Relaxed structures: Pa-3 CoS2(100) on Fm-3m Al(100)

1 cell of CoS2(100) on 4 of Al(100), with [001] along [011]; the film is strained by +2.2% and +2.2% in the plane and −2.4% along its normal. The learned potential PET-MAD placed the film on the substrate, for up to three pairs of terminations. DFT then relaxed up to 6 Å on each side of the interface, with the rest of the substrate held and the rest of the film rigid, and the same atoms of each slab alone.

The interface (24 Al, 10 Co and 20 S atoms), relaxed in r2SCAN+rVV10:
54
Lattice="5.6254 0 0 0 5.6254 0 0 0 38.4" pbc="T T F"
Al 1.404 1.403 7.23
Al 4.217 1.403 7.23
Al 1.404 4.216 7.23
Al 4.217 4.216 7.23
Al 2.81 2.811 9.26
Al 5.623 2.811 9.26
Al 2.81 5.624 9.26
Al 5.623 5.624 9.26
Al 1.406 1.406 11.274
Al 4.219 1.406 11.274
Al 1.406 4.219 11.274
Al 4.219 4.219 11.274
Al 5.622 0.003 13.275
Al 2.809 2.813 13.274
Al 5.622 2.83 13.253
Al 2.809 5.612 13.253
Al 1.416 1.399 15.276
Al 4.228 1.424 15.277
Al 1.425 4.226 15.358
Al 4.237 4.221 15.358
Al 5.621 0.034 17.189
Al 2.807 2.791 17.192
Al 2.871 0.088 17.291
Al 0.057 2.738 17.292
S 3.377 3.482 19.317
S 0.565 4.981 19.317
Co 5.517 2.856 19.843
Co 2.704 5.607 19.843
S 4.883 0.669 20.412
S 2.069 2.171 20.413
S 4.9 3.449 21.983
S 2.088 5.017 21.984
Co 5.505 0.02 22.559
Co 2.693 2.821 22.559
S 3.309 0.629 23.159
S 0.496 2.212 23.159
S 3.31 3.444 24.687
S 0.497 5.022 24.687
Co 2.693 0.014 25.276
Co 5.505 2.827 25.276
S 4.888 0.631 25.865
S 2.076 2.21 25.865
S 4.888 3.444 27.372
S 2.076 5.022 27.372
Co 5.505 0.014 27.961
Co 2.693 2.827 27.961
S 3.31 0.631 28.55
S 0.497 2.21 28.55
S 3.31 3.444 30.058
S 0.497 5.022 30.058
Co 2.693 0.014 30.647
Co 5.505 2.827 30.647
S 4.888 0.631 31.236
S 2.076 2.21 31.236

The strained slab of Pa-3 CoS2(100) alone (10 Co and 20 S atoms), relaxed in r2SCAN+rVV10:
30
Lattice="5.6254 0 0 0 5.6254 0 0 0 25.6" pbc="T T F"
S 3.417 3.48 6.732
S 0.604 4.988 6.734
Co 5.521 2.891 7.431
Co 2.709 5.576 7.431
S 4.927 0.626 7.836
S 2.114 2.216 7.836
S 4.905 3.452 9.522
S 2.092 5.016 9.522
Co 5.513 0.019 10.088
Co 2.701 2.823 10.088
S 3.318 0.632 10.68
S 0.505 2.21 10.68
S 3.332 3.445 12.211
S 0.519 5.023 12.211
Co 2.715 0.015 12.8
Co 5.528 2.828 12.8
S 4.911 0.632 13.389
S 2.098 2.211 13.389
S 4.911 3.445 14.897
S 2.098 5.023 14.897
Co 5.528 0.015 15.486
Co 2.715 2.828 15.486
S 3.332 0.632 16.075
S 0.519 2.211 16.075
S 3.332 3.445 17.582
S 0.519 5.023 17.582
Co 2.715 0.015 18.171
Co 5.528 2.828 18.171
S 4.911 0.632 18.76
S 2.098 2.211 18.76
